Relaxed crystal structures

PrCuSe2 (P21/c), relaxed in r2SCAN:
{"group": "P2_1/c", "cell": {"a": 6.788, "b": 7.527, "c": 7.216, "beta": 96.86}, "sites": [["Pr", "4e", 0.1921, 0.048, 0.3], ["Cu", "4e", 0.4309, 0.6572, 0.4513], ["Se", "4e", 0.086, 0.7237, 0.4979], ["Se", "4e", 0.4065, 0.1135, 0.7229]]}

YCuSe2 (P21/c), relaxed in r2SCAN:
{"group": "P2_1/c", "cell": {"a": 6.623, "b": 7.291, "c": 7.051, "beta": 96.34}, "sites": [["Y", "4e", 0.1958, 0.0437, 0.3002], ["Cu", "4e", 0.4218, 0.6543, 0.4518], ["Se", "4e", 0.0719, 0.7251, 0.4963], ["Se", "4e", 0.405, 0.1144, 0.7184]]}
